Relaxed structures: Fm-3m Au(110) on Pnma BiCuS2(001)

8 cells of Au(110) on 4 of BiCuS2(001), with [1-1-2] along [1-20]; the film is strained by +3.9% and −3.2% in the plane and −0.2% along its normal. The learned potential PET-MAD placed the film on the substrate, for up to three pairs of terminations. DFT then relaxed up to 6 Å on each side of the interface, with the rest of the substrate held and the rest of the film rigid, and the same atoms of each slab alone.

The interface (Au64Bi32Cu32S64), relaxed in r2SCAN+rVV10:
192
Lattice="7.7835 6.1787 0 -7.7835 6.1787 0 0 0 53.76" pbc="T T F"
S -4.865 5.334 7.442
S -0.973 5.334 7.442
S 2.918 5.334 7.442
S -0.973 11.513 7.442
Cu -0.971 1.258 8.137
Cu -4.863 7.437 8.137
Cu -0.971 7.437 8.137
Cu 2.921 7.437 8.137
S 0.976 2.244 8.617
S -2.916 8.422 8.617
S 0.976 8.422 8.617
S 4.867 8.422 8.617
Bi -2.92 4.765 9.14
Bi 0.972 4.765 9.14
Bi 4.864 4.765 9.14
Bi 0.972 10.944 9.14
Bi -0.976 1.469 11.118
Bi -4.868 7.648 11.118
Bi -0.976 7.648 11.118
Bi 2.916 7.648 11.118
S -4.865 3.983 11.595
S -0.973 3.982 11.595
S 2.918 3.982 11.595
S -0.973 10.161 11.595
Cu -2.919 4.657 12.656
Cu 0.973 4.657 12.656
Cu 4.865 4.658 12.656
Cu 0.973 10.836 12.656
S -6.811 6.933 12.77
S -2.919 6.933 12.77
S 0.973 6.933 12.77
S 4.865 6.933 12.77
S -2.919 3.844 14.787
S 0.973 3.844 14.787
S -2.919 10.022 14.787
S 0.973 10.022 14.787
Cu 0.973 1.568 14.902
Cu -2.919 7.747 14.902
Cu 0.973 7.747 14.902
Cu 4.865 7.747 14.902
S -0.973 0.854 15.953
S -4.865 7.033 15.953
S -0.973 7.033 15.953
S 2.919 7.033 15.953
Bi -4.865 4.52 16.485
Bi -0.973 4.52 16.485
Bi 2.919 4.52 16.485
Bi -0.973 10.699 16.485
Bi 0.973 1.659 18.265
Bi -2.919 7.837 18.265
Bi 0.973 7.837 18.265
Bi 4.865 7.837 18.265
S -2.919 5.324 18.797
S 0.973 5.324 18.797
S 4.865 5.324 18.797
S 0.973 11.503 18.797
Cu -4.865 4.611 19.848
Cu -0.973 4.611 19.848
Cu 2.919 4.611 19.848
Cu -0.973 10.789 19.848
S -0.973 2.335 19.963
S 2.919 2.335 19.963
S -0.973 8.514 19.963
S 2.919 8.514 19.963
S -4.865 5.424 21.98
S -0.973 5.424 21.98
S 2.919 5.424 21.98
S 6.811 5.424 21.98
Cu -0.973 1.521 22.094
Cu -4.865 7.7 22.094
Cu -0.973 7.7 22.094
Cu 2.919 7.7 22.094
S 0.973 2.235 23.145
S -2.919 8.414 23.145
S 0.973 8.414 23.145
S 4.865 8.414 23.145
Bi -2.919 4.748 23.677
Bi 0.973 4.748 23.677
Bi 4.865 4.748 23.677
Bi 0.973 10.927 23.677
Bi -0.973 1.431 25.457
Bi -4.865 7.609 25.457
Bi -0.973 7.609 25.457
Bi 2.919 7.609 25.457
S -4.865 3.944 25.989
S -0.973 3.944 25.989
S 2.919 3.944 25.989
S -0.973 10.122 25.989
Cu -2.919 4.657 27.04
Cu 0.973 4.657 27.04
Cu 4.865 4.658 27.04
Cu 0.973 10.836 27.04
S -6.811 6.933 27.155
S -2.919 6.933 27.155
S 0.973 6.933 27.155
S 4.865 6.933 27.155
S -2.919 3.844 29.172
S 0.973 3.844 29.172
S -2.919 10.022 29.172
S 0.973 10.022 29.172
Cu 0.973 1.568 29.286
Cu -2.919 7.747 29.286
Cu 0.973 7.747 29.286
Cu 4.865 7.747 29.286
S -0.971 0.869 30.344
S -4.875 7.041 30.337
S -0.973 7.026 30.32
S 2.929 7.012 30.299
Bi -4.86 4.512 30.847
Bi -0.956 4.505 30.85
Bi 2.925 4.511 30.908
Bi -0.98 10.699 30.862
Bi -2.909 7.896 32.532
Bi 1.015 7.87 32.54
Bi 0.955 1.73 32.604
Bi 4.831 7.869 32.64
S -2.954 5.413 33.25
S 1.067 5.384 33.264
S 4.753 5.373 33.324
S 0.861 11.591 33.281
Cu -0.941 4.629 33.929
Cu -4.956 4.615 33.984
S -0.925 8.586 34.219
S -1.014 2.371 34.329
S 2.964 2.422 34.32
Cu -1.085 10.885 34.325
S 2.889 8.518 34.356
Cu 2.917 4.71 34.74
Au 2.543 6.846 36.245
Au 5.497 6.006 36.258
Au -0.496 7.488 36.314
Au 0.593 11.402 36.274
Au 1.444 3.053 36.386
Au -1.436 3.805 36.401
Au -3.396 8.309 36.402
Au -4.335 4.476 36.465
Au 3.474 4.564 37.571
Au -1.41 9.889 37.635
Au -0.411 1.373 37.66
Au 0.575 5.345 37.653
Au -2.419 6.033 37.729
Au -5.366 6.806 37.691
Au 4.502 8.309 37.703
Au 1.479 9.081 37.68
Au 2.505 6.827 39.147
Au -0.444 7.582 39.144
Au 1.502 2.961 39.173
Au -1.381 3.725 39.192
Au -4.329 4.463 39.232
Au 5.411 6.016 39.152
Au -3.368 8.382 39.164
Au 0.538 11.41 39.157
Au -0.435 1.385 40.587
Au 3.455 4.497 40.562
Au 0.553 5.274 40.593
Au -2.375 6.05 40.61
Au -5.303 6.814 40.593
Au 4.44 8.334 40.6
Au 1.499 9.11 40.599
Au -1.408 9.894 40.581
Au 1.511 2.944 42.036
Au -1.408 3.716 42.036
Au -4.326 4.488 42.036
Au 5.403 6.033 42.036
Au 2.484 6.805 42.036
Au -0.435 7.578 42.036
Au -3.354 8.35 42.036
Au 0.538 11.439 42.036
Au -0.434 1.396 43.455
Au 3.458 4.485 43.455
Au 0.539 5.258 43.455
Au -2.38 6.03 43.455
Au -5.298 6.802 43.455
Au 4.431 8.347 43.455
Au 1.512 9.119 43.455
Au -1.407 9.892 43.455
Au 1.514 2.938 45.021
Au -1.405 3.711 45.021
Au -4.324 4.483 45.021
Au 5.406 6.028 45.021
Au 2.487 6.8 45.021
Au -0.432 7.572 45.021
Au -3.351 8.345 45.021
Au 0.541 11.434 45.021
Au -0.43 1.393 46.294
Au 3.462 4.483 46.294
Au 0.543 5.255 46.294
Au -2.376 6.027 46.294
Au -5.294 6.8 46.294
Au 4.435 8.344 46.294
Au 1.516 9.117 46.294
Au -1.403 9.889 46.294

The strained slab of Fm-3m Au(110) alone (Au64), relaxed in r2SCAN+rVV10:
64
Lattice="7.7835 6.1787 0 -7.7835 6.1787 0 0 0 23.04" pbc="T T F"
Au 1.496 2.962 6.589
Au -1.405 3.737 6.597
Au -4.36 4.479 6.599
Au 5.408 6.028 6.587
Au 2.491 6.811 6.592
Au -0.482 7.569 6.592
Au -3.373 8.349 6.588
Au 0.519 11.43 6.591
Au -0.442 1.405 7.842
Au 3.45 4.492 7.842
Au -5.326 6.811 7.84
Au 4.436 8.355 7.838
Au 1.482 9.106 7.842
Au 0.535 5.28 7.851
Au -2.419 6.029 7.858
Au -1.426 9.89 7.855
Au 1.496 2.951 9.404
Au -1.421 3.721 9.406
Au -4.349 4.483 9.406
Au 5.39 6.038 9.403
Au 2.476 6.813 9.404
Au -0.456 7.578 9.406
Au -3.379 8.353 9.405
Au 0.522 11.438 9.404
Au -0.45 1.402 10.793
Au 3.441 4.494 10.795
Au 0.523 5.266 10.796
Au -2.402 6.036 10.796
Au -5.32 6.807 10.794
Au 4.416 8.352 10.795
Au 1.493 9.123 10.795
Au -1.427 9.897 10.796
Au 1.493 2.946 12.26
Au -1.426 3.719 12.26
Au -4.345 4.491 12.26
Au 5.385 6.036 12.26
Au 2.466 6.808 12.26
Au -0.453 7.58 12.26
Au -3.372 8.353 12.26
Au 0.52 11.442 12.26
Au -0.452 1.399 13.678
Au 3.44 4.488 13.678
Au 0.521 5.26 13.678
Au -2.398 6.033 13.678
Au -5.316 6.805 13.678
Au 4.413 8.35 13.678
Au 1.494 9.122 13.678
Au -1.425 9.894 13.678
Au 1.496 2.941 15.244
Au -1.423 3.713 15.244
Au -4.342 4.486 15.244
Au 5.388 6.03 15.244
Au 2.469 6.803 15.244
Au -0.45 7.575 15.244
Au -3.369 8.347 15.244
Au 0.523 11.437 15.244
Au -0.448 1.396 16.517
Au 3.444 4.485 16.517
Au 0.525 5.258 16.517
Au -2.394 6.03 16.517
Au -5.312 6.802 16.517
Au 4.417 8.347 16.517
Au 1.498 9.119 16.517
Au -1.421 9.892 16.517
